Relaxed point defects in Lu3CuSiS7 (P63)

Each is one defect in a periodic cell, named by the atoms that it adds and removes. Nearby atoms may have rearranged, and its site needn't be the most stable one. Unless it was free, the lattice is the bulk crystal's, which may come from another functional.

S in place of one Cu atom (Cu3Lu12S29Si4, charge +3), loosely relaxed in r2SCAN:
48
Lattice="9.6406 0 0 4.8203 8.349 0 0 0 11.5479" pbc="T T T"
S 5.04 6.391 0.342
S 7.838 0.784 0.357
S 1.583 1.177 0.353
S 4.829 8.345 1.126
S 11.142 4.336 1.456
S 7.81 4.857 1.483
S 9.934 7.488 1.458
S 4.82 2.777 1.638
Si 9.634 5.566 2.369
Lu 6.841 1.165 3.041
Lu 2.411 1.853 3.044
Lu 5.23 5.333 3.04
S 9.383 2.192 3.217
S 12.673 7.002 3.191
S 6.868 7.477 3.177
Cu 4.812 8.332 3.511
S 4.576 0.84 4.41
S 6.628 3.53 4.446
S 3.273 3.962 4.421
S 9.641 5.566 4.475
Si 4.82 2.772 5.281
Lu 9.241 3.009 5.778
Lu 12.036 6.499 5.755
Lu 7.634 7.18 5.758
S 7.618 0.862 6.001
S 1.779 1.313 6.02
S 5.08 6.166 5.989
Cu 0.004 0.003 6.192
S 9.883 7.515 7.243
S 11.195 4.39 7.252
S 7.829 4.814 7.276
S 4.81 2.773 7.394
Si 9.639 5.577 8.06
Lu 6.823 1.152 8.524
Lu 2.407 1.861 8.533
Lu 5.233 5.344 8.518
S 9.378 2.175 8.914
S 6.835 7.483 8.928
S 12.688 7.027 8.956
Cu 14.454 8.339 8.999
S 4.587 0.847 10.199
S 6.616 3.527 10.204
S 3.279 3.949 10.205
S 9.642 5.572 10.191
Si 4.824 2.774 11.081
Lu 9.179 3.188 11.407
Lu 11.92 6.363 11.428
Lu 7.806 7.146 11.421

S in place of one Cu atom (Cu3Lu12S29Si4, charge +2, atomic moments summing to 0.7 μB), relaxed in r2SCAN:
48
Lattice="9.6406 0 0 4.8203 8.349 0 0 0 11.5479" pbc="T T T"
S 7.674 0.848 0.339
S 1.766 1.303 0.331
S 5.044 6.204 0.334
S 4.826 8.338 0.776
S 11.145 4.356 1.479
S 7.814 4.855 1.503
S 9.922 7.495 1.478
S 4.818 2.773 1.638
Si 9.631 5.574 2.383
Lu 6.851 1.165 3.02
Lu 2.408 1.836 3.009
Lu 5.216 5.348 3.03
S 9.385 2.189 3.204
S 12.668 7.011 3.204
S 6.859 7.474 3.184
Cu 4.811 8.333 3.298
S 4.579 0.84 4.411
S 6.622 3.532 4.446
S 3.269 3.952 4.42
S 9.64 5.567 4.489
Si 4.818 2.77 5.286
Lu 9.244 2.999 5.768
Lu 12.041 6.502 5.758
Lu 7.622 7.184 5.759
S 7.622 0.866 6.031
S 5.073 6.164 6.022
S 1.777 1.309 6.056
Cu 0.003 0.001 6.162
S 11.191 4.39 7.264
S 7.833 4.81 7.287
S 9.882 7.51 7.256
S 4.811 2.771 7.402
Si 9.638 5.575 8.087
Lu 6.839 1.158 8.571
Lu 2.406 1.849 8.589
Lu 5.227 5.352 8.569
S 9.386 2.173 8.961
S 12.687 7.033 8.992
S 6.836 7.477 8.961
Cu 4.816 8.338 9.044
S 4.597 0.845 10.187
S 6.614 3.533 10.202
S 3.285 3.95 10.189
S 9.642 5.569 10.221
Si 4.824 2.772 11.078
Lu 9.182 3.157 11.461
Lu 11.938 6.387 11.472
Lu 7.778 7.16 11.462

S in place of one Si atom (Cu4Lu12S29Si3, charge +2), loosely relaxed in r2SCAN:
48
Lattice="9.6406 0 0 4.8203 8.349 0 0 0 11.5479" pbc="T T T"
S 5.121 6.184 0.349
S 7.6 0.829 0.353
S 1.758 1.359 0.367
Cu 9.648 0.021 0.525
S 11.106 4.385 1.46
S 7.872 4.861 1.493
S 9.875 7.435 1.473
S 4.82 2.773 1.65
S 9.621 5.573 2.346
Lu 6.9 1.223 2.971
Lu 2.428 1.782 2.98
Lu 5.164 5.379 2.98
S 9.417 2.183 3.225
S 12.65 7.044 3.217
S 6.842 7.467 3.218
Cu 14.448 8.33 3.357
S 4.612 0.84 4.404
S 6.624 3.562 4.437
S 3.267 3.948 4.408
S 9.634 5.564 4.401
Si 4.827 2.777 5.281
Lu 9.217 2.94 5.811
Lu 12.106 6.52 5.796
Lu 7.58 7.234 5.808
S 7.619 0.861 6.073
S 1.778 1.325 6.082
S 5.079 6.173 6.055
Cu 0.007 0.009 6.232
S 11.167 4.406 7.22
S 9.882 7.489 7.222
S 7.847 4.824 7.256
S 4.815 2.776 7.406
Si 9.636 5.577 8.133
Lu 6.832 1.157 8.638
Lu 2.412 1.854 8.643
Lu 5.228 5.338 8.634
S 9.384 2.168 8.917
S 12.695 7.027 8.948
S 6.839 7.489 8.91
Cu 4.818 8.336 9.115
S 4.59 0.837 10.201
S 6.627 3.544 10.227
S 3.279 3.957 10.205
S 9.644 5.569 10.251
Si 4.828 2.774 11.086
Lu 9.188 2.939 11.441
Lu 7.585 7.249 11.435
Lu 12.121 6.495 11.463

S in place of one Si atom (Cu4Lu12S29Si3, charge +1, atomic moments summing to 0.7 μB), loosely relaxed in r2SCAN:
48
Lattice="9.6406 0 0 4.8203 8.349 0 0 0 11.5479" pbc="T T T"
S 7.62 0.854 0.342
S 5.097 6.172 0.346
S 1.779 1.323 0.363
Cu 0.011 0.009 0.532
S 11.155 4.385 1.357
S 7.89 4.849 1.412
S 9.883 7.462 1.368
S 4.817 2.772 1.637
S 9.649 5.581 2.251
Lu 6.9 1.234 2.948
Lu 2.431 1.766 2.963
Lu 5.136 5.384 2.974
S 9.428 2.199 3.218
S 12.624 7.055 3.228
S 6.836 7.441 3.224
Cu 14.443 8.336 3.357
S 4.624 0.833 4.387
S 6.617 3.578 4.417
S 3.25 3.933 4.395
S 9.628 5.565 4.77
Si 4.826 2.775 5.254
Lu 9.257 3.003 5.817
Lu 12.017 6.537 5.815
Lu 7.598 7.158 5.822
S 7.622 0.888 6.07
S 1.788 1.307 6.08
S 5.046 6.166 6.052
Cu 9.642 0.01 6.207
S 11.193 4.399 7.311
S 7.824 4.794 7.345
S 9.863 7.521 7.312
S 4.816 2.777 7.38
Si 9.631 5.577 8.163
Lu 6.833 1.168 8.629
Lu 2.419 1.853 8.625
Lu 5.224 5.335 8.617
S 9.393 2.163 8.926
S 12.692 7.039 8.946
S 6.83 7.481 8.91
Cu 4.818 8.335 9.115
S 4.586 0.851 10.174
S 6.621 3.54 10.211
S 3.287 3.954 10.177
S 9.644 5.568 10.262
Si 4.828 2.776 11.071
Lu 9.227 2.943 11.443
Lu 7.584 7.219 11.428
Lu 12.113 6.513 11.45

Lu in place of one S atom (Cu4Lu13S27Si4, charge +1, atomic moments summing to 1.2 μB), loosely relaxed in r2SCAN:
48
Lattice="9.6406 0 0 4.8203 8.349 0 0 0 11.5479" pbc="T T T"
Lu 12.095 6.552 0.116
S 7.797 0.988 0.326
S 1.953 1.152 0.47
S 5.207 6.055 0.584
Cu 4.916 8.267 0.584
Lu 7.229 4.007 1.397
S 9.906 7.491 1.493
S 4.793 2.73 1.598
S 11.302 4.45 1.591
Si 9.488 5.481 2.324
Lu 6.73 1.093 2.865
Lu 2.365 1.798 3.01
S 9.308 2.292 3.13
Lu 4.906 5.538 3.245
S 12.583 7.138 3.313
S 6.765 7.424 3.303
Cu 9.58 0.093 3.353
S 6.603 3.616 4.286
S 4.577 0.845 4.418
S 3.19 3.908 4.485
S 9.652 5.627 4.526
Si 4.828 2.787 5.236
Lu 9.268 3.068 5.744
Lu 11.928 6.605 5.844
Lu 7.605 7.112 5.828
S 1.761 1.292 6.002
S 7.622 0.952 6.135
S 4.988 6.177 6.088
Cu 9.614 0.025 6.204
S 11.205 4.424 7.274
S 9.847 7.512 7.341
S 4.907 2.799 7.361
S 7.842 4.763 7.35
Si 9.646 5.558 8.181
Lu 2.494 1.798 8.501
Lu 5.17 5.346 8.628
Lu 6.961 1.2 8.725
S 9.511 2.156 8.917
S 6.849 7.432 8.941
S 12.719 7.054 9.101
Cu 4.869 8.33 9.229
S 4.629 0.826 10.099
S 3.189 3.888 10.158
S 6.56 3.591 10.271
S 9.708 5.536 10.302
Si 4.74 2.728 11.018
Lu 9.82 2.953 11.416
Lu 7.77 7.145 11.476

Lu in place of one S atom (Cu4Lu13S27Si4, charge +3), loosely relaxed in r2SCAN:
48
Lattice="9.6406 0 0 4.8203 8.349 0 0 0 11.5479" pbc="T T T"
Lu 12.106 6.495 0.213
S 7.914 1.309 0.447
S 1.981 1.119 0.573
S 5.342 6.051 0.597
Cu 4.884 8.291 0.664
Lu 7.096 3.818 1.185
S 9.919 7.497 1.481
S 4.795 2.705 1.609
S 11.284 4.408 1.633
Si 9.464 5.477 2.269
Lu 6.8 1.056 3.097
Lu 2.336 1.811 3.123
S 9.317 2.281 3.242
S 12.623 7.09 3.175
Lu 5.007 5.578 3.329
S 6.803 7.457 3.34
Cu 9.598 0.083 3.358
S 6.611 3.614 4.26
S 4.559 0.871 4.452
S 3.194 3.958 4.486
S 9.572 5.59 4.453
Si 4.817 2.822 5.246
Lu 11.894 6.512 5.729
Lu 9.267 3.057 5.806
Lu 7.604 7.122 5.859
S 7.583 0.898 6.028
S 1.747 1.296 5.971
S 4.966 6.184 6.074
Cu 9.593 0.025 6.178
S 11.217 4.441 7.297
S 9.887 7.487 7.331
S 4.906 2.835 7.361
S 7.826 4.775 7.361
Si 9.632 5.546 8.19
Lu 2.496 1.798 8.408
Lu 6.902 1.156 8.611
Lu 5.129 5.409 8.603
S 9.478 2.172 8.85
S 6.834 7.459 8.908
S 12.717 7.085 9.234
Cu 0.043 0.024 9.261
S 4.612 0.799 10.076
S 6.456 3.564 10.175
S 3.085 3.841 10.207
S 9.657 5.509 10.336
Si 4.664 2.678 11.014
Lu 10.14 2.952 11.273
Lu 7.814 7.249 11.42

Lu in place of one S atom (Cu4Lu13S27Si4, charge +5), loosely relaxed in r2SCAN:
48
Lattice="9.6406 0 0 4.8203 8.349 0 0 0 11.5479" pbc="T T T"
S 1.747 1.254 0.26
S 7.773 0.444 0.508
Cu 5.001 7.9 0.514
S 5.957 5.858 0.584
S 9.643 7.282 1.512
S 4.757 2.661 1.599
S 11.725 4.636 1.556
Lu 7.808 5.452 2.534
Lu 4.514 5.286 2.81
Si 10.852 6.103 2.774
Lu 6.758 1.401 2.941
Lu 2.414 1.766 2.883
S 9.311 2.429 2.924
Cu 9.452 0.16 2.968
S 6.542 7.451 3.407
S 12.435 7.256 3.598
S 6.438 3.801 4.223
S 4.567 0.884 4.371
S 3.035 3.884 4.497
S 9.644 5.581 4.456
Si 4.709 2.825 5.22
Lu 9.356 2.997 5.72
S 7.589 1.043 5.928
S 1.717 1.316 6.007
Lu 7.466 7.215 5.974
Cu 9.55 0.034 6.121
S 4.969 6.179 6.08
Lu 12.031 6.588 6.176
S 7.811 4.714 7.212
S 4.835 2.798 7.319
S 11.157 4.355 7.341
S 9.786 7.454 7.363
Si 9.55 5.474 8.157
Lu 6.861 1.23 8.469
Lu 2.436 1.928 8.547
Lu 5.318 5.25 8.547
S 6.82 7.494 8.713
S 9.411 2.086 8.846
S 12.68 7.043 8.833
Cu 4.823 8.269 9.146
S 4.679 0.864 10.072
S 6.735 3.381 10.24
S 3.405 4.025 10.155
S 9.475 5.342 10.309
Si 4.873 2.758 11.039
Lu 11.75 6.444 11.133
Lu 7.797 7.422 11.056
Lu 9.18 2.557 11.346

Lu in place of one S atom (Cu4Lu13S27Si4, charge -1, atomic moments summing to 1.1 μB), loosely relaxed in r2SCAN:
48
Lattice="9.6406 0 0 4.8203 8.349 0 0 0 11.5479" pbc="T T T"
S 7.707 0.76 0.15
Lu 9.378 2.974 0.172
S 1.874 1.271 0.386
S 5.022 6.11 0.51
Cu 4.923 8.294 0.497
S 9.972 7.479 1.458
S 4.752 2.771 1.601
S 11.284 4.442 1.592
Lu 6.947 4.545 1.581
Si 9.461 5.487 2.309
Lu 6.825 1.262 2.627
Lu 2.427 1.741 2.928
S 9.453 2.182 3.174
S 6.832 7.239 3.173
Lu 4.72 5.508 3.278
Cu 0.045 0.002 3.366
S 12.543 7.282 3.451
S 4.678 0.818 4.347
S 6.61 3.601 4.282
S 3.152 3.807 4.531
S 9.74 5.601 4.546
Si 4.86 2.74 5.224
Lu 9.321 3.033 5.713
Lu 7.655 7.048 5.731
Lu 11.959 6.658 5.947
S 1.838 1.21 6.071
S 5.016 6.143 6.064
Cu 0.014 0.003 6.221
S 7.687 0.988 6.275
S 11.188 4.374 7.287
S 7.84 4.719 7.319
S 9.801 7.482 7.347
S 4.924 2.759 7.362
Si 9.625 5.524 8.177
Lu 2.475 1.803 8.594
Lu 5.248 5.314 8.603
Lu 7.052 1.245 8.847
S 12.716 7.019 8.932
S 6.862 7.423 8.952
S 9.537 2.163 9.097
Cu 4.871 8.301 9.173
S 4.643 0.89 10.106
S 3.29 3.955 10.103
S 9.643 5.498 10.297
S 6.643 3.647 10.373
Si 4.798 2.797 11.035
Lu 12.056 6.422 11.504
Lu 7.8 7.271 11.482

Lu in place of one S atom (Cu4Lu13S27Si4, charge -3), loosely relaxed in r2SCAN:
48
Lattice="9.6406 0 0 4.8203 8.349 0 0 0 11.5479" pbc="T T T"
Lu 7.827 7.194 -0.001
S 7.716 0.746 0.132
Lu 9.306 3.006 0.236
S 1.891 1.256 0.31
Cu 4.936 8.285 0.45
S 4.982 6.097 0.583
S 10.015 7.469 1.442
S 4.742 2.767 1.603
S 11.283 4.431 1.57
Lu 6.927 4.555 1.617
Si 9.341 5.428 2.122
Lu 6.825 1.305 2.588
Lu 2.415 1.788 2.824
S 6.852 7.179 3.125
S 9.457 2.182 3.17
Lu 4.655 5.534 3.281
Cu 0.109 0.014 3.436
S 12.55 7.352 3.51
S 4.651 0.809 4.328
S 6.576 3.596 4.252
S 3.122 3.788 4.516
S 9.754 5.596 4.605
Si 4.843 2.735 5.206
Lu 9.394 3.07 5.701
Lu 7.71 7.02 5.679
Lu 11.914 6.687 5.959
S 5.006 6.14 6.059
Cu 0.016 0.009 6.206
S 1.863 1.189 6.164
S 7.703 1.036 6.308
S 11.216 4.361 7.306
S 7.85 4.712 7.311
S 4.908 2.757 7.358
S 9.781 7.507 7.364
Si 9.643 5.53 8.16
Lu 5.264 5.305 8.573
Lu 2.465 1.785 8.674
Lu 7.069 1.274 8.879
S 12.708 7.017 8.9
S 6.851 7.394 9.014
S 9.54 2.16 9.142
Cu 4.863 8.287 9.188
S 4.665 0.904 10.096
S 3.332 3.982 10.092
S 9.635 5.484 10.286
S 6.666 3.677 10.408
Si 4.819 2.802 11.034
Lu 12.053 6.402 11.478

Lu in place of one S atom (Cu4Lu13S27Si4, charge +2, atomic moments summing to 0.6 μB), loosely relaxed in r2SCAN:
48
Lattice="9.6406 0 0 4.8203 8.349 0 0 0 11.5479" pbc="T T T"
Lu 12.093 6.576 0.125
S 7.816 1.004 0.392
S 1.949 1.198 0.5
S 5.36 6.061 0.573
Cu 4.935 8.259 0.621
Lu 7.151 4.006 1.337
S 9.917 7.538 1.485
S 4.805 2.709 1.606
S 11.301 4.47 1.583
Si 9.508 5.528 2.27
Lu 6.755 1.036 2.947
Lu 2.365 1.776 3.066
S 9.316 2.27 3.139
Lu 4.94 5.53 3.279
S 12.595 7.095 3.276
S 6.777 7.425 3.321
Cu 9.583 0.07 3.358
S 6.613 3.59 4.255
S 4.577 0.839 4.438
S 3.189 3.91 4.49
S 9.599 5.601 4.464
Si 4.825 2.788 5.242
Lu 9.263 3.063 5.741
Lu 11.915 6.554 5.819
Lu 7.593 7.113 5.85
S 1.747 1.296 5.997
S 7.611 0.927 6.087
S 4.977 6.162 6.082
Cu 9.606 0.011 6.188
S 11.183 4.418 7.291
S 7.822 4.751 7.35
S 9.851 7.488 7.334
S 4.912 2.805 7.359
Si 9.615 5.546 8.193
Lu 2.483 1.83 8.484
Lu 5.174 5.349 8.626
Lu 6.956 1.191 8.676
S 9.499 2.157 8.937
S 6.849 7.455 8.915
S 12.712 7.056 9.12
Cu 4.864 8.331 9.247
S 4.63 0.834 10.077
S 3.19 3.905 10.177
S 6.559 3.564 10.262
S 9.658 5.539 10.33
Si 4.726 2.722 11.02
Lu 9.811 2.956 11.439
Lu 7.817 7.304 11.421

Lu in place of one S atom (Cu4Lu13S27Si4, charge +4, atomic moments summing to 0.6 μB), loosely relaxed in r2SCAN:
48
Lattice="9.6406 0 0 4.8203 8.349 0 0 0 11.5479" pbc="T T T"
S 1.746 1.273 0.275
S 7.723 0.507 0.449
S 5.838 5.907 0.494
Cu 4.948 7.959 0.503
S 9.638 7.275 1.482
S 4.794 2.684 1.603
S 11.7 4.599 1.58
Lu 7.783 5.406 2.471
Lu 4.624 5.324 2.829
Si 10.765 6.053 2.77
Lu 6.762 1.376 2.948
Lu 2.428 1.801 2.887
S 9.309 2.398 2.942
Cu 9.468 0.134 3
S 6.594 7.484 3.371
S 12.417 7.223 3.543
S 6.487 3.752 4.282
S 4.568 0.888 4.378
S 3.066 3.905 4.493
S 9.594 5.571 4.476
Si 4.734 2.837 5.22
Lu 9.32 2.995 5.716
Lu 7.494 7.215 5.933
S 7.593 1.004 5.957
S 1.716 1.324 6.009
Cu 9.565 0.026 6.129
S 4.989 6.175 6.076
Lu 12.039 6.568 6.134
S 7.815 4.728 7.232
S 4.842 2.797 7.329
S 11.152 4.349 7.331
S 9.807 7.458 7.358
Si 9.564 5.485 8.163
Lu 6.851 1.203 8.498
Lu 2.44 1.923 8.542
Lu 5.326 5.266 8.572
S 6.837 7.505 8.704
S 12.684 7.025 8.845
S 9.407 2.079 8.856
Cu 4.83 8.258 9.155
S 4.65 0.87 10.079
S 6.732 3.398 10.235
S 3.395 4.017 10.157
S 9.498 5.362 10.308
Si 4.876 2.762 11.042
Lu 7.757 7.404 11.094
Lu 11.784 6.427 11.184
Lu 9.192 2.59 11.352

Lu in place of one S atom (Cu4Lu13S27Si4, charge -2, atomic moments summing to 0.6 μB), loosely relaxed in r2SCAN:
48
Lattice="9.6406 0 0 4.8203 8.349 0 0 0 11.5479" pbc="T T T"
S 7.705 0.772 0.154
Lu 9.342 3.02 0.167
S 1.884 1.267 0.337
Cu 4.926 8.304 0.473
S 4.99 6.115 0.554
S 10.006 7.476 1.47
S 4.75 2.77 1.597
S 11.247 4.423 1.565
Lu 6.913 4.536 1.612
Si 9.344 5.442 2.199
Lu 6.83 1.269 2.634
Lu 2.413 1.764 2.862
S 6.86 7.173 3.132
S 9.457 2.153 3.185
Lu 4.697 5.517 3.301
Cu 4.926 8.335 3.422
S 12.562 7.308 3.479
S 4.66 0.813 4.33
S 6.595 3.602 4.286
S 3.133 3.789 4.514
S 9.753 5.606 4.575
Si 4.846 2.732 5.215
Lu 9.377 3.059 5.711
Lu 7.688 7.015 5.7
Lu 11.931 6.687 5.958
S 1.865 1.187 6.123
S 5.006 6.146 6.069
Cu 0.018 0.011 6.205
S 7.697 1.02 6.286
S 11.218 4.373 7.289
S 7.854 4.718 7.315
S 4.91 2.762 7.356
S 9.788 7.506 7.356
Si 9.648 5.532 8.158
Lu 2.464 1.793 8.642
Lu 5.259 5.32 8.594
Lu 7.051 1.248 8.855
S 12.706 7.024 8.925
S 6.852 7.411 8.995
S 9.528 2.168 9.101
Cu 4.863 8.303 9.172
S 4.651 0.901 10.101
S 3.315 3.976 10.097
S 9.646 5.496 10.282
S 6.657 3.674 10.391
Si 4.811 2.804 11.031
Lu 12.046 6.411 11.499
Lu 7.843 7.225 11.517

Lu in place of one Cu atom (Cu3Lu13S28Si4, charge +2), relaxed in r2SCAN:
48
Lattice="9.6406 0 0 4.8203 8.349 0 0 0 11.5479" pbc="T T T"
S 7.626 0.893 0.263
S 1.789 1.305 0.289
S 5.063 6.156 0.258
S 11.148 4.361 1.44
S 9.906 7.486 1.434
S 7.825 4.83 1.469
Lu 4.819 8.347 1.497
S 4.813 2.779 1.562
Si 9.633 5.567 2.34
Lu 6.728 1.206 2.841
Lu 5.258 5.233 2.849
Lu 2.496 1.917 2.86
S 9.41 2.083 3.194
S 12.732 7.082 3.166
S 6.774 7.497 3.164
Cu 4.814 8.305 4.188
S 4.555 0.849 4.355
S 6.637 3.506 4.387
S 3.298 3.983 4.357
S 9.639 5.561 4.447
Si 4.822 2.776 5.251
Lu 12.032 6.52 5.732
Lu 7.614 7.167 5.742
Lu 9.254 2.985 5.761
S 5.057 6.189 6.04
S 7.637 0.866 6.055
S 1.781 1.296 6.063
Cu 0.007 0.009 6.588
S 11.195 4.398 7.216
S 7.836 4.804 7.241
S 9.874 7.51 7.212
S 4.816 2.78 7.355
Si 9.637 5.574 8.054
Lu 6.834 1.171 8.588
Lu 2.42 1.851 8.589
Lu 5.215 5.348 8.589
S 9.399 2.172 8.898
S 12.68 7.044 8.935
S 6.831 7.473 8.903
Cu 4.816 8.338 9.178
S 4.58 0.844 10.117
S 6.619 3.536 10.124
S 3.276 3.96 10.117
S 9.642 5.572 10.181
Si 4.823 2.777 10.983
Lu 9.195 3.103 11.38
Lu 11.985 6.42 11.407
Lu 7.717 7.162 11.391

Lu in place of one Cu atom (Cu3Lu13S28Si4, charge +1, atomic moments summing to 0.6 μB), loosely relaxed in r2SCAN:
48
Lattice="9.6406 0 0 4.8203 8.349 0 0 0 11.5479" pbc="T T T"
S 7.608 0.889 0.248
S 5.059 6.153 0.207
S 1.801 1.304 0.288
S 11.164 4.367 1.447
S 9.899 7.482 1.431
S 7.828 4.822 1.454
Lu 4.812 8.31 1.509
S 4.817 2.77 1.561
Si 9.628 5.56 2.326
Lu 6.751 1.206 2.827
Lu 5.201 5.251 2.785
Lu 2.509 1.893 2.853
S 9.429 2.091 3.197
S 12.725 7.099 3.191
S 6.774 7.496 3.167
Cu 4.817 8.301 4.206
S 4.577 0.851 4.358
S 6.648 3.533 4.376
S 3.301 3.981 4.351
S 9.635 5.562 4.438
Si 4.842 2.789 5.234
Lu 9.245 3 5.74
Lu 12.031 6.53 5.712
Lu 7.596 7.151 5.717
S 7.646 0.882 6.083
S 1.79 1.3 6.067
S 5.042 6.2 6.096
Cu 9.654 0.026 6.608
S 11.192 4.399 7.209
S 7.835 4.804 7.242
S 9.869 7.504 7.198
S 4.822 2.791 7.348
Si 9.637 5.575 8.058
Lu 6.839 1.191 8.604
Lu 2.427 1.847 8.59
Lu 5.208 5.353 8.625
S 9.41 2.172 8.915
S 12.663 7.055 8.943
S 6.834 7.48 8.901
Cu 4.814 8.336 9.191
S 4.583 0.839 10.102
S 6.622 3.534 10.133
S 3.273 3.949 10.114
S 9.63 5.55 10.187
Si 4.824 2.77 10.981
Lu 9.222 3.031 11.428
Lu 11.97 6.435 11.406
Lu 7.697 7.179 11.397

Lu in place of one Si atom (Cu4Lu13S28Si3, charge -1), loosely relaxed in r2SCAN:
48
Lattice="9.6406 0 0 4.8203 8.349 0 0 0 11.5479" pbc="T T T"
S 7.661 0.916 0.257
S 1.801 1.255 0.269
S 5.009 6.179 0.258
Cu 0.005 0.007 0.451
S 11.381 4.27 1.316
S 9.885 7.736 1.311
S 7.652 4.71 1.359
S 4.821 2.787 1.567
Lu 9.663 5.584 2.542
Lu 6.806 1.188 2.784
Lu 2.437 1.866 2.795
Lu 5.229 5.311 2.79
S 9.427 2.197 3.229
S 6.845 7.424 3.22
S 12.616 7.054 3.259
Cu 4.808 8.328 3.36
S 4.584 0.849 4.344
S 3.286 3.956 4.349
S 6.626 3.536 4.378
S 9.633 5.558 4.977
Si 4.827 2.775 5.223
Lu 9.283 2.994 5.876
Lu 12.019 6.552 5.884
Lu 7.587 7.143 5.877
S 7.626 0.89 6.114
S 1.792 1.297 6.115
S 5.044 6.165 6.108
Cu 9.644 0.009 6.237
S 4.817 2.773 7.336
S 11.215 4.384 7.388
S 7.812 4.785 7.41
S 9.86 7.538 7.377
Si 9.633 5.574 8.197
Lu 6.835 1.169 8.658
Lu 2.417 1.855 8.656
Lu 5.23 5.346 8.658
S 9.4 2.172 8.948
S 6.832 7.471 8.949
S 12.673 7.044 8.969
Cu 4.814 8.335 9.113
S 4.57 0.88 10.086
S 6.614 3.516 10.12
S 3.313 3.959 10.087
S 9.638 5.57 10.301
Si 4.828 2.781 10.997
Lu 9.269 3.022 11.527
Lu 12.009 6.528 11.527
Lu 7.617 7.144 11.533

Cu in place of one S atom (Cu5Lu12S27Si4, charge +1), relaxed in r2SCAN:
48
Lattice="9.6406 0 0 4.8203 8.349 0 0 0 11.5479" pbc="T T T"
Lu 9.371 2.921 0.026
Lu 12.028 6.488 0.087
S 7.713 0.809 0.346
S 1.836 1.32 0.371
S 5.359 6.099 0.456
Cu 4.923 8.269 0.549
Cu 7.346 4.812 1.007
S 11.1 4.388 1.52
S 9.805 7.449 1.464
S 4.857 2.819 1.658
Si 9.324 5.45 2.201
Lu 6.825 1.194 2.88
Lu 2.4 1.791 2.969
Lu 5.07 5.432 3.106
S 9.36 2.185 3.15
S 12.603 7.049 3.176
S 6.791 7.454 3.28
Cu 14.404 8.345 3.338
S 4.605 0.843 4.402
S 6.618 3.569 4.386
S 3.235 3.919 4.442
S 9.489 5.527 4.379
Si 4.842 2.776 5.275
Lu 9.224 3.032 5.711
Lu 11.968 6.512 5.716
Lu 7.597 7.156 5.817
S 1.763 1.32 6.047
S 7.625 0.888 6.098
S 5.003 6.162 6.067
Cu 9.634 0.008 6.215
S 11.176 4.404 7.245
S 7.831 4.774 7.334
S 9.895 7.477 7.269
S 4.885 2.794 7.4
Si 9.635 5.557 8.157
Lu 2.462 1.915 8.568
Lu 5.259 5.366 8.639
Lu 6.967 1.177 8.688
S 6.891 7.524 8.839
S 9.467 2.178 9.01
S 12.736 7.049 9.086
Cu 4.88 8.338 9.173
S 4.654 0.926 10.127
S 3.343 4 10.184
S 9.661 5.56 10.282
S 6.716 3.612 10.377
Si 4.856 2.819 11.094
Lu 7.769 7.4 11.339

Cu in place of one S atom (Cu5Lu12S27Si4, charge +3), relaxed in r2SCAN:
48
Lattice="9.6406 0 0 4.8203 8.349 0 0 0 11.5479" pbc="T T T"
S 7.613 0.811 0.117
S 1.748 1.347 0.23
S 5.101 6.131 0.355
Cu 4.813 8.31 0.368
S 9.909 7.564 1.391
S 11.274 4.48 1.499
S 4.726 2.827 1.583
Lu 6.649 1.248 2.671
Si 10.655 6.103 2.677
Lu 2.407 1.803 2.839
S 9.275 2.13 2.76
Lu 4.923 5.33 2.962
S 6.744 7.365 3.076
Cu 14.381 8.311 3.096
S 12.457 7.104 3.427
Cu 8.656 3.925 3.769
S 4.544 0.805 4.341
S 6.472 3.558 4.26
S 3.129 3.875 4.437
S 9.648 5.694 4.499
Si 4.728 2.722 5.245
Lu 7.565 7.182 5.733
S 1.76 1.261 6.047
S 5.033 6.135 5.971
S 7.602 0.897 6.114
Lu 12.011 6.566 6.086
Cu 14.431 8.314 6.121
Lu 9.322 2.834 6.27
S 7.791 4.808 7.268
S 9.773 7.519 7.349
S 4.821 2.75 7.354
S 11.148 4.422 7.421
Si 9.535 5.588 8.22
Lu 2.461 1.806 8.639
Lu 5.262 5.297 8.577
Lu 6.824 1.163 8.709
S 12.693 7.004 8.814
S 9.4 2.143 8.924
S 6.819 7.457 8.925
Cu 4.81 8.302 9.049
S 3.289 3.965 10.091
S 4.563 0.867 10.166
S 6.642 3.576 10.263
S 9.536 5.532 10.357
Si 4.808 2.811 11.016
Lu 12.084 6.442 11.291
Lu 9.272 2.907 11.471
Lu 7.569 7.301 11.459

Cu in place of one S atom (Cu5Lu12S27Si4, charge -1), loosely relaxed in r2SCAN:
48
Lattice="9.6406 0 0 4.8203 8.349 0 0 0 11.5479" pbc="T T T"
S 7.609 0.729 0.14
Lu 9.182 2.931 0.084
Lu 7.617 7.203 0.086
S 1.754 1.264 0.354
S 5.126 6.092 0.37
Cu 4.812 8.278 0.468
S 11.203 4.397 1.532
S 9.889 7.463 1.461
S 4.705 2.797 1.625
Cu 7.783 3.947 2.11
Si 9.488 5.497 2.359
Lu 6.827 1.333 2.648
Lu 2.418 1.845 2.899
Lu 5.041 5.389 2.948
S 6.844 7.409 3.157
Cu 9.653 0.025 3.343
S 9.466 2.224 3.26
S 12.659 7.134 3.257
S 4.655 0.872 4.349
S 6.645 3.613 4.348
S 3.256 3.947 4.446
S 9.724 5.621 4.535
Si 4.86 2.788 5.244
Lu 7.657 7.146 5.72
Lu 9.289 3.018 5.804
Lu 12.041 6.593 5.823
S 1.842 1.284 6.123
S 5.082 6.195 6.084
Cu 0.033 0.036 6.25
S 7.659 0.929 6.187
S 11.175 4.419 7.309
S 7.833 4.812 7.313
S 9.85 7.513 7.322
S 4.867 2.783 7.376
Si 9.613 5.577 8.192
Lu 2.42 1.828 8.672
Lu 5.251 5.34 8.652
Lu 6.901 1.179 8.768
S 9.422 2.177 9.002
S 12.702 7 8.951
S 6.844 7.465 9.042
Cu 4.824 8.326 9.133
S 3.277 3.964 10.138
S 4.565 0.882 10.17
S 6.622 3.56 10.25
S 9.587 5.545 10.32
Si 4.806 2.804 11.06
Lu 12.016 6.425 11.529
